Relaxed surfaces of NaO8Ca6 (P4/nmm)

Miller indices refer to the conventional cell with roughly a = 3.4 Å, c = 34.9 Å. A slab's termination, or an adsorbate's site, needn't be the most stable one. Unless it was free, the lattice is the bulk crystal's, which may come from another functional.

A (001) slab (12 Ca, 2 Na and 16 O atoms, net moment 2 μB), relaxed in r2SCAN:
30
Lattice="3.3859 0 0 0 3.3859 0 0 0 48.7857" pbc="T T F"
O 0.846 0.846 7.499
Na 2.539 2.539 8.431
O 0.846 0.846 8.846
Ca 0.846 0.846 11.22
O 2.539 2.539 11.233
O 0.846 0.846 13.597
Ca 2.539 2.539 13.599
Ca 0.846 0.846 15.998
O 2.539 2.539 16.001
O 0.846 0.846 18.397
Ca 2.539 2.539 18.398
Ca 0.846 0.846 20.796
O 2.539 2.539 20.796
O 0.846 0.846 23.194
Ca 2.539 2.539 23.194
Ca 0.846 0.846 25.592
O 2.539 2.539 25.592
O 0.846 0.846 27.99
Ca 2.539 2.539 27.99
Ca 0.846 0.846 30.388
O 2.539 2.539 30.388
O 0.846 0.846 32.785
Ca 2.539 2.539 32.787
Ca 0.846 0.846 35.187
O 2.539 2.539 35.189
O 0.846 0.846 37.553
Ca 2.539 2.539 37.566
O 2.539 2.539 39.94
Na 0.846 0.846 40.354
O 2.539 2.539 41.287

A (110) slab (60 Ca, 10 Na and 80 O atoms, net moment 9.8 μB), relaxed in r2SCAN:
150
Lattice="4.7884 0 0 0 35.0966 0 0 0 24.5968" pbc="T T F"
O 2.394 2.5 6.233
O 0 32.597 6.233
Na 0 2.267 7.141
Na 2.394 32.83 7.141
O 2.394 2.044 7.493
Ca 0 6.836 7.549
Ca 2.394 9.21 7.54
Ca 0 11.588 7.533
Ca 2.394 13.972 7.528
Ca 0 16.356 7.527
O 2.394 16.357 7.549
O 0 18.74 7.549
Ca 2.394 18.741 7.527
Ca 0 21.125 7.528
Ca 2.394 23.508 7.533
Ca 0 25.887 7.54
Ca 2.394 28.26 7.549
O 0 33.053 7.493
O 0 4.512 7.614
Ca 2.394 4.523 7.586
O 2.394 6.848 7.575
O 0 9.219 7.564
O 2.394 11.594 7.555
O 0 13.975 7.551
O 2.394 21.121 7.551
O 0 23.502 7.555
O 2.394 25.878 7.564
O 0 28.249 7.575
Ca 0 30.574 7.586
O 2.394 30.585 7.614
O 0 0.883 9.106
O 2.394 34.213 9.106
Na 2.394 1.544 9.872
Ca 0 4.402 9.914
O 2.394 4.429 9.914
O 0 6.804 9.911
Ca 2.394 6.807 9.926
Ca 0 9.197 9.909
O 2.394 9.202 9.899
O 0 11.587 9.893
Ca 2.394 11.586 9.902
Ca 0 13.971 9.899
O 2.394 13.973 9.889
O 0 16.356 9.888
Ca 2.394 16.356 9.897
Ca 0 18.741 9.897
O 2.394 18.74 9.888
O 0 21.124 9.889
Ca 2.394 21.125 9.899
Ca 0 23.51 9.902
O 2.394 23.509 9.893
O 0 25.895 9.899
Ca 2.394 25.9 9.909
Ca 0 28.29 9.926
O 2.394 28.292 9.911
O 0 30.667 9.914
Ca 2.394 30.695 9.914
Na 0 33.553 9.872
O 0 1.918 9.967
O 2.394 33.179 9.967
O 2.394 0.644 12.298
Na 0 1.722 12.298
O 2.394 2.002 12.298
O 0 4.368 12.298
Ca 2.394 4.377 12.298
Ca 0 6.78 12.298
O 2.394 6.783 12.298
O 0 9.19 12.298
Ca 2.394 9.192 12.298
Ca 0 11.583 12.298
O 2.394 11.583 12.298
O 0 13.971 12.298
Ca 2.394 13.971 12.298
Ca 0 16.356 12.298
O 2.394 16.356 12.298
O 0 18.741 12.298
Ca 2.394 18.741 12.298
Ca 0 21.126 12.298
O 2.394 21.126 12.298
O 0 23.513 12.298
Ca 2.394 23.514 12.298
Ca 0 25.905 12.298
O 2.394 25.907 12.298
O 0 28.313 12.298
Ca 2.394 28.317 12.298
Ca 0 30.72 12.298
O 2.394 30.729 12.298
O 0 33.095 12.298
Na 2.394 33.375 12.298
O 0 34.453 12.298
O 0 1.918 14.629
O 2.394 33.179 14.629
Na 2.394 1.544 14.724
Ca 0 4.402 14.682
O 2.394 4.429 14.682
O 0 6.804 14.686
Ca 2.394 6.807 14.671
Ca 0 9.197 14.688
O 2.394 9.202 14.697
O 0 11.587 14.704
Ca 2.394 11.586 14.695
Ca 0 13.971 14.698
O 2.394 13.973 14.708
O 0 16.356 14.709
Ca 2.394 16.356 14.7
Ca 0 18.741 14.7
O 2.394 18.74 14.709
O 0 21.124 14.708
Ca 2.394 21.125 14.698
Ca 0 23.51 14.695
O 2.394 23.509 14.704
O 0 25.895 14.697
Ca 2.394 25.9 14.688
Ca 0 28.29 14.671
O 2.394 28.292 14.686
O 0 30.667 14.682
Ca 2.394 30.695 14.682
Na 0 33.553 14.724
O 0 0.883 15.491
O 2.394 34.213 15.491
O 0 4.512 16.983
Ca 2.394 4.523 17.011
Ca 0 6.836 17.048
O 2.394 6.848 17.022
O 0 9.219 17.033
O 2.394 11.594 17.042
O 0 13.975 17.046
O 2.394 16.357 17.048
O 0 18.74 17.048
O 2.394 21.121 17.046
O 0 23.502 17.042
O 2.394 25.878 17.033
O 0 28.249 17.022
Ca 2.394 28.26 17.048
Ca 0 30.574 17.011
O 2.394 30.585 16.983
O 2.394 2.044 17.104
Ca 2.394 9.21 17.056
Ca 0 11.588 17.064
Ca 2.394 13.972 17.068
Ca 0 16.356 17.07
Ca 2.394 18.741 17.07
Ca 0 21.125 17.068
Ca 2.394 23.508 17.064
Ca 0 25.887 17.056
O 0 33.053 17.104
Na 0 2.267 17.456
Na 2.394 32.83 17.456
O 2.394 2.5 18.364
O 0 32.597 18.364

A (112) slab (60 Ca, 10 Na and 80 O atoms, net moment 10 μB), relaxed in r2SCAN with the first 68 atoms held:
150
Lattice="4.7884 0 0 0 35.4217 0 0 0 29.0734" pbc="T T F"
Na 0 32.608 11.935
Ca 0 15.39 12.002
O 2.394 15.389 12.002
O 2.394 33.63 12.075
O 0 17.767 12.327
Ca 2.394 17.767 12.327
O 0 34.948 12.254
Na 2.394 0.548 12.394
O 0 0.855 12.436
Ca 0 20.144 12.651
O 2.394 20.144 12.651
Ca 0 3.205 12.756
O 2.394 3.205 12.756
O 0 22.521 12.975
Ca 2.394 22.521 12.975
O 0 5.554 13.077
Ca 2.394 5.556 13.077
Ca 0 24.898 13.3
O 2.394 24.897 13.299
Ca 0 7.935 13.402
O 2.394 7.936 13.402
O 0 27.279 13.624
Ca 2.394 27.277 13.624
O 0 10.311 13.726
Ca 2.394 10.312 13.726
Ca 0 29.627 13.945
O 2.394 29.627 13.945
Ca 0 12.689 14.05
O 2.394 12.689 14.05
O 0 31.977 14.265
Na 2.394 32.284 14.307
O 0 15.066 14.375
Ca 2.394 15.066 14.375
O 0 33.306 14.447
O 2.394 34.625 14.627
Ca 0 17.443 14.699
O 2.394 17.443 14.699
Na 0 0.225 14.766
O 2.394 0.531 14.808
O 0 19.82 15.023
Ca 2.394 19.82 15.023
O 0 2.881 15.129
Ca 2.394 2.882 15.129
Ca 0 22.197 15.347
O 2.394 22.198 15.348
Ca 0 5.232 15.449
O 2.394 5.23 15.449
O 0 24.573 15.672
Ca 2.394 24.574 15.672
O 0 7.612 15.774
Ca 2.394 7.611 15.774
Ca 0 26.953 15.996
O 2.394 26.955 15.997
Ca 0 9.988 16.098
O 2.394 9.988 16.098
O 0 29.304 16.317
Ca 2.394 29.303 16.317
O 0 12.365 16.422
Ca 2.394 12.365 16.422
O 2.394 31.654 16.638
Ca 0 14.742 16.747
O 2.394 14.742 16.747
Na 0 31.961 16.68
O 2.394 32.982 16.819
O 0 34.301 16.999
O 0 17.119 17.071
Ca 2.394 17.119 17.071
Na 2.394 35.323 17.138
O 0 2.134 6.407
Na 2.394 1.925 7.18
O 0 1.583 7.632
O 2.394 4.025 8.113
Ca 0 4.068 8.09
O 0 6.322 8.405
Ca 2.394 6.322 8.379
Ca 0 8.661 8.697
O 2.394 8.659 8.721
O 0 11.005 9.036
Ca 2.394 11.007 9.014
O 2.394 0.244 9.185
Ca 0 13.363 9.333
O 2.394 13.364 9.356
O 0 15.726 9.681
Ca 2.394 15.725 9.661
Na 0 1.067 9.93
Ca 0 18.093 9.987
O 2.394 18.092 10.007
O 2.394 1.158 10.161
O 0 20.462 10.331
Ca 2.394 20.464 10.31
O 0 3.584 10.353
Ca 2.394 3.577 10.383
Ca 0 22.836 10.633
Ca 0 5.941 10.732
O 2.394 5.934 10.713
O 2.394 22.834 10.655
O 0 8.302 11.03
Ca 2.394 8.303 11.042
O 0 25.198 10.978
Ca 2.394 25.205 10.958
O 2.394 10.666 11.349
Ca 0 27.578 11.273
O 2.394 27.576 11.305
Ca 0 10.667 11.361
O 0 13.03 11.668
Ca 2.394 13.029 11.682
O 0 29.874 11.655
Ca 2.394 29.878 11.652
O 2.394 32.31 11.884
O 0 0.199 17.19
Ca 0 2.631 17.421
O 2.394 2.635 17.419
Ca 0 19.48 17.391
O 2.394 19.479 17.405
O 0 21.843 17.725
Ca 2.394 21.842 17.713
O 0 4.932 17.768
Ca 2.394 4.931 17.8
Ca 0 24.206 18.032
O 2.394 24.207 18.043
Ca 0 7.304 18.115
O 2.394 7.311 18.095
Ca 2.394 26.568 18.342
O 0 9.675 18.418
Ca 2.394 9.673 18.44
O 0 26.575 18.361
O 2.394 12.046 18.742
Ca 0 28.932 18.69
O 2.394 28.925 18.721
Ca 0 12.045 18.763
O 0 31.351 18.912
O 0 14.416 19.066
Ca 2.394 14.416 19.087
Na 2.394 31.442 19.144
Ca 0 16.784 19.413
O 2.394 16.783 19.392
O 0 19.145 19.717
Ca 2.394 19.146 19.74
O 0 32.265 19.888
O 2.394 21.504 20.037
Ca 0 21.502 20.059
O 0 23.85 20.352
Ca 2.394 23.848 20.377
Ca 0 26.186 20.694
O 2.394 26.187 20.669
Ca 2.394 28.441 20.983
O 0 28.484 20.96
O 2.394 30.926 21.441
Na 0 30.584 21.893
O 2.394 30.374 22.666

A (111) slab (60 Ca, 10 Na and 80 O atoms, net moment 10 μB), relaxed in r2SCAN with the first 56 atoms held:
150
Lattice="4.7884 0 0 2.3942 35.1781 0 0 0 26.8726" pbc="T T F"
O 2.394 20.691 11.293
Ca 4.788 20.69 11.293
Ca 2.394 23.084 11.456
O 4.788 23.085 11.456
O 2.394 25.477 11.619
Ca 4.788 25.478 11.619
Ca 2.394 27.873 11.783
O 4.788 27.875 11.783
O 2.394 30.24 11.944
Ca 4.788 30.239 11.944
O 4.788 32.606 12.105
Na 2.394 32.915 12.127
O 4.788 33.944 12.197
O 4.788 0.094 12.287
Na 2.394 1.122 12.357
O 4.788 1.431 12.379
O 2.394 3.798 12.54
Ca 4.788 3.798 12.54
Ca 2.394 6.165 12.701
O 4.788 6.162 12.701
O 2.394 8.561 12.865
Ca 4.788 8.56 12.865
Ca 2.394 10.954 13.028
O 4.788 10.953 13.028
O 2.394 13.347 13.191
Ca 4.788 13.347 13.191
Ca 2.394 15.741 13.355
O 4.788 15.74 13.355
O 2.394 18.134 13.518
Ca 4.788 18.134 13.518
Ca 2.394 20.527 13.681
O 4.788 20.528 13.681
O 2.394 22.922 13.845
Ca 4.788 22.921 13.845
Ca 2.394 25.315 14.008
O 4.788 25.314 14.008
O 2.394 27.712 14.171
Ca 4.788 27.71 14.171
Ca 2.394 30.077 14.333
O 4.788 30.077 14.333
O 2.394 32.443 14.494
Na 4.788 32.752 14.515
O 2.394 33.781 14.585
Na 4.788 0.959 14.746
O 4.788 35.109 14.676
O 2.394 1.268 14.767
Ca 2.394 3.635 14.929
O 4.788 3.635 14.929
O 2.394 6 15.09
Ca 4.788 6.002 15.09
Ca 2.394 8.397 15.253
O 4.788 8.398 15.254
O 2.394 10.79 15.417
Ca 4.788 10.791 15.417
Ca 2.394 13.184 15.58
O 4.788 13.184 15.58
O 4.788 2.628 6.101
Na 2.394 2.31 6.808
O 4.788 1.909 7.245
O 2.394 4.31 7.846
Ca 4.788 4.314 7.81
Ca 2.394 6.607 7.963
O 4.788 6.617 7.994
Ca 4.788 8.96 8.125
O 2.394 8.968 8.15
Ca 2.394 11.326 8.282
O 4.788 11.331 8.305
Ca 4.788 13.702 8.441
O 2.394 13.707 8.464
Ca 2.394 16.083 8.604
O 4.788 16.087 8.625
O 2.394 1.115 8.844
O 2.394 18.472 8.789
Ca 4.788 18.466 8.767
Ca 2.394 20.85 8.935
O 4.788 20.857 8.955
O 2.394 23.241 9.119
Ca 4.788 23.234 9.098
Ca 2.394 25.614 9.262
O 4.788 25.62 9.281
O 2.394 28.002 9.445
Ca 4.788 27.995 9.416
O 2.394 33.999 9.455
Ca 2.394 30.298 9.636
O 4.788 30.326 9.629
Na 4.788 32.777 9.637
Na 4.788 1.349 9.661
O 2.394 32.685 9.714
O 2.394 1.473 10.124
Ca 2.394 3.981 10.139
O 4.788 3.983 10.129
O 2.394 6.369 10.321
Ca 4.788 6.372 10.328
Ca 2.394 8.76 10.485
O 4.788 8.762 10.478
O 2.394 11.147 10.635
Ca 4.788 11.145 10.644
Ca 2.394 13.529 10.804
O 4.788 13.532 10.794
O 2.394 15.918 10.956
Ca 4.788 15.915 10.965
Ca 2.394 18.302 11.13
O 4.788 18.305 11.118
Ca 4.788 15.573 15.743
O 2.394 15.569 15.755
Ca 2.394 17.96 15.907
O 4.788 17.956 15.916
O 2.394 20.342 16.079
Ca 4.788 20.345 16.069
Ca 2.394 22.729 16.229
O 4.788 22.727 16.238
O 2.394 25.112 16.394
Ca 4.788 25.114 16.387
Ca 2.394 27.502 16.545
O 4.788 27.505 16.551
O 2.394 29.892 16.744
Ca 4.788 29.894 16.734
O 4.788 32.402 16.748
Na 2.394 1.097 17.236
O 4.788 1.19 17.159
O 2.394 3.549 17.244
Ca 4.788 3.577 17.237
Na 2.394 32.526 17.212
O 4.788 5.873 17.428
O 2.394 35.053 17.418
Ca 2.394 5.88 17.457
O 2.394 8.255 17.592
Ca 4.788 8.261 17.61
Ca 2.394 10.64 17.774
O 4.788 10.634 17.754
O 2.394 13.018 17.918
Ca 4.788 13.025 17.938
O 4.788 32.76 18.029
Ca 2.394 15.409 18.106
O 4.788 15.403 18.083
O 2.394 17.788 18.247
Ca 4.788 17.792 18.269
Ca 2.394 20.173 18.431
O 4.788 20.168 18.408
O 2.394 22.544 18.567
Ca 4.788 22.548 18.591
Ca 2.394 24.915 18.748
O 4.788 24.907 18.722
O 2.394 27.258 18.879
Ca 4.788 27.268 18.909
O 4.788 29.564 19.026
Ca 2.394 29.56 19.062
O 2.394 31.966 19.628
Na 4.788 31.565 20.064
O 2.394 31.247 20.772

A (113) slab (60 Ca, 10 Na and 80 O atoms, net moment 10 μB), relaxed in r2SCAN with the first 94 atoms held:
150
Lattice="4.7884 0 0 2.3942 35.824 0 0 0 31.1722" pbc="T T F"
O 2.394 10.115 12.038
Ca 4.788 10.116 12.038
O 2.394 22.348 12.098
Ca 4.788 22.348 12.097
O 2.394 34.796 12.201
Na 4.788 35.806 12.408
O 4.788 0.285 12.47
Ca 2.394 12.466 12.519
O 4.788 12.466 12.519
Ca 2.394 24.698 12.578
O 4.788 24.697 12.578
O 2.394 2.609 12.946
Ca 4.788 2.609 12.946
O 2.394 14.817 13
Ca 4.788 14.817 13
O 2.394 27.052 13.06
Ca 4.788 27.05 13.06
Ca 2.394 4.933 13.421
O 4.788 4.931 13.421
Ca 2.394 17.167 13.481
O 4.788 17.167 13.481
Ca 2.394 29.374 13.535
O 4.788 29.375 13.536
O 2.394 7.286 13.903
Ca 4.788 7.285 13.903
O 2.394 19.518 13.962
Ca 4.788 19.517 13.962
O 2.394 31.698 14.011
Na 4.788 32.002 14.073
O 2.394 33.012 14.28
Ca 2.394 9.636 14.384
O 4.788 9.635 14.383
Ca 2.394 21.868 14.443
O 4.788 21.868 14.443
O 4.788 34.316 14.547
Na 2.394 35.326 14.753
O 4.788 35.629 14.816
O 2.394 11.986 14.865
Ca 4.788 11.986 14.865
O 2.394 24.217 14.924
Ca 4.788 24.218 14.924
Ca 2.394 2.129 15.291
O 4.788 2.129 15.291
Ca 2.394 14.337 15.346
O 4.788 14.337 15.346
Ca 2.394 26.57 15.405
O 4.788 26.572 15.406
O 2.394 4.451 15.766
Ca 4.788 4.453 15.767
O 2.394 16.687 15.827
Ca 4.788 16.687 15.827
O 2.394 28.895 15.881
Ca 4.788 28.894 15.881
Ca 2.394 6.805 16.248
O 4.788 6.806 16.248
Ca 2.394 19.037 16.308
O 4.788 19.038 16.308
O 4.788 31.218 16.357
Na 2.394 31.522 16.419
O 4.788 32.532 16.625
O 2.394 9.155 16.729
Ca 4.788 9.156 16.729
O 2.394 21.388 16.789
Ca 4.788 21.388 16.789
O 2.394 33.836 16.892
Na 4.788 34.846 17.099
Ca 2.394 11.506 17.21
O 4.788 11.506 17.21
O 2.394 35.149 17.161
Ca 2.394 23.738 17.27
O 4.788 23.737 17.269
O 2.394 1.649 17.637
Ca 4.788 1.649 17.637
O 2.394 13.857 17.691
Ca 4.788 13.857 17.691
O 2.394 26.092 17.751
Ca 4.788 26.09 17.751
Ca 2.394 3.973 18.112
O 4.788 3.971 18.112
Ca 2.394 16.207 18.172
O 4.788 16.207 18.172
Ca 2.394 28.414 18.227
O 4.788 28.415 18.227
O 2.394 6.326 18.594
Ca 4.788 6.325 18.594
O 2.394 18.558 18.653
Ca 4.788 18.557 18.653
O 2.394 30.738 18.702
Na 4.788 31.042 18.764
O 2.394 32.052 18.971
Ca 2.394 8.676 19.075
O 4.788 8.675 19.075
Ca 2.394 20.908 19.134
O 4.788 20.908 19.134
O 0.228 1.97 6.648
Na 2.442 1.645 7.461
O 4.809 1.225 7.748
Ca 4.78 3.754 8.338
O 2.4 3.729 8.372
Ca 2.393 5.997 8.779
O 4.788 5.99 8.807
Ca 4.788 8.306 9.248
O 2.394 8.305 9.275
Ca 2.394 10.627 9.726
O 4.788 10.623 9.749
O 2.474 0.82 9.89
Na 4.832 0.687 10.025
O 4.506 35.364 10.061
O 2.394 12.956 10.229
Ca 4.788 12.959 10.209
Ca 2.396 3.136 10.61
O 4.795 3.119 10.583
Ca 2.394 15.301 10.688
O 4.788 15.296 10.708
O 2.396 5.456 11.085
Ca 4.79 5.462 11.102
O 2.394 17.642 11.187
Ca 4.788 17.646 11.168
Ca 2.395 7.794 11.569
O 4.789 7.791 11.555
Ca 2.394 19.995 11.641
O 4.788 19.989 11.667
O 2.394 11.035 19.505
Ca 4.788 11.029 19.531
O 2.394 23.232 19.617
Ca 4.788 23.23 19.603
Ca 2.394 13.378 20.005
O 4.788 13.382 19.985
Ca 2.393 25.562 20.07
O 4.787 25.568 20.087
O 2.394 15.727 20.465
Ca 4.788 15.723 20.485
O 2.387 27.905 20.589
Ca 4.786 27.888 20.562
O 4.788 18.068 20.943
Ca 2.394 18.064 20.963
Na 2.351 30.337 21.147
O 5.07 31.484 21.111
O 4.708 30.204 21.283
O 2.394 20.401 21.424
Ca 4.789 20.397 21.446
Ca 2.394 22.718 21.924
O 4.789 22.718 21.897
O 2.394 25.034 22.365
Ca 4.79 25.027 22.393
Ca 2.403 27.27 22.834
O 4.782 27.294 22.8
O 2.373 29.799 23.425
Na 4.741 29.378 23.711
O 2.166 29.054 24.524

A (112) slab (60 Ca, 10 Na and 80 O atoms, net moment 10 μB), relaxed in r2SCAN with the first 56 atoms held:
150
Lattice="4.7884 0 0 0 35.4217 0 0 0 26.7012" pbc="T T F"
Ca 0 27.6 11.252
O 2.394 27.602 11.252
Ca 0 10.636 11.354
O 2.394 10.635 11.354
O 0 29.951 11.573
Ca 2.394 29.951 11.573
O 0 13.012 11.678
Ca 2.394 13.013 11.678
O 2.394 32.301 11.893
Na 0 32.608 11.935
Ca 0 15.39 12.002
O 2.394 15.389 12.002
O 2.394 33.63 12.075
O 0 17.767 12.327
Ca 2.394 17.767 12.327
O 0 34.948 12.254
Na 2.394 0.548 12.394
O 0 0.855 12.436
Ca 0 20.144 12.651
O 2.394 20.144 12.651
Ca 0 3.205 12.756
O 2.394 3.205 12.756
O 0 22.521 12.975
Ca 2.394 22.521 12.975
O 0 5.554 13.077
Ca 2.394 5.556 13.077
Ca 0 24.898 13.3
O 2.394 24.897 13.299
Ca 0 7.935 13.402
O 2.394 7.936 13.402
O 0 27.279 13.624
Ca 2.394 27.277 13.624
O 0 10.311 13.726
Ca 2.394 10.312 13.726
Ca 0 29.627 13.945
O 2.394 29.627 13.945
Ca 0 12.689 14.05
O 2.394 12.689 14.05
O 0 31.977 14.265
Na 2.394 32.284 14.307
O 0 15.066 14.375
Ca 2.394 15.066 14.375
O 0 33.306 14.447
O 2.394 34.625 14.627
Ca 0 17.443 14.699
O 2.394 17.443 14.699
Na 0 0.225 14.766
O 2.394 0.531 14.808
O 0 19.82 15.023
Ca 2.394 19.82 15.023
O 0 2.881 15.129
Ca 2.394 2.882 15.129
Ca 0 22.197 15.347
O 2.394 22.198 15.348
Ca 0 5.232 15.449
O 2.394 5.23 15.449
O 0 2.039 6.563
Na 2.394 1.767 7.393
O 0 18.714 7.594
Ca 2.394 18.719 7.561
O 0 1.482 7.783
Ca 0 20.93 7.965
O 2.394 20.909 7.977
Ca 0 3.929 8.145
O 2.394 3.901 8.152
Ca 2.394 23.246 8.28
O 0 23.26 8.299
O 0 6.246 8.4
Ca 2.394 6.232 8.386
O 0 32.538 8.382
Ca 0 25.579 8.591
O 2.394 25.585 8.616
Ca 0 8.59 8.69
O 2.394 8.596 8.718
O 0 27.942 8.929
Ca 2.394 27.927 8.904
Ca 2.394 10.944 9.012
O 0 10.95 9.031
O 2.394 35.261 9.223
Ca 0 13.302 9.334
Ca 0 30.233 9.268
O 2.394 30.26 9.295
Na 2.394 32.617 9.296
O 2.394 13.305 9.358
O 0 33.001 9.645
O 0 15.626 9.698
Ca 2.394 15.62 9.676
Na 0 0.209 9.785
Ca 0 18.017 9.793
O 2.394 18.042 9.789
O 2.394 0.924 10.02
O 0 20.499 10.283
Ca 2.394 20.484 10.297
Ca 2.394 3.503 10.419
O 0 3.61 10.43
Ca 0 22.868 10.621
O 2.394 22.865 10.6
Ca 0 5.906 10.732
O 2.394 5.898 10.715
O 0 25.241 10.922
Ca 2.394 25.238 10.941
O 0 8.282 11.032
Ca 2.394 8.265 11.036
O 0 24.551 15.67
Ca 2.394 24.568 15.665
O 0 7.591 15.779
Ca 2.394 7.594 15.76
Ca 0 26.926 15.97
O 2.394 26.935 15.986
Ca 0 9.965 16.08
O 2.394 9.968 16.102
O 0 29.222 16.272
Ca 2.394 29.33 16.282
O 0 12.333 16.418
Ca 2.394 12.349 16.404
O 2.394 31.909 16.682
Ca 0 14.815 16.908
O 2.394 14.791 16.913
Na 0 32.624 16.916
O 0 17.207 17.003
Ca 2.394 17.212 17.025
O 0 35.253 17.056
O 2.394 19.527 17.343
Na 2.394 0.216 17.405
Ca 0 2.6 17.433
O 2.394 2.573 17.406
Ca 0 19.53 17.367
O 2.394 32.994 17.478
O 0 21.882 17.67
Ca 2.394 21.889 17.689
O 0 4.891 17.772
Ca 2.394 4.905 17.797
Ca 0 24.243 18.011
O 2.394 24.237 17.983
O 2.394 7.248 18.085
Ca 0 7.253 18.111
O 0 0.294 18.319
O 0 26.587 18.301
Ca 2.394 26.601 18.316
O 0 9.573 18.403
Ca 2.394 9.587 18.421
O 2.394 28.931 18.549
Ca 0 28.903 18.556
Ca 0 11.903 18.736
O 2.394 11.923 18.724
O 0 31.351 18.918
O 0 14.119 19.107
Ca 2.394 14.114 19.14
Na 2.394 31.065 19.308
O 0 30.793 20.139
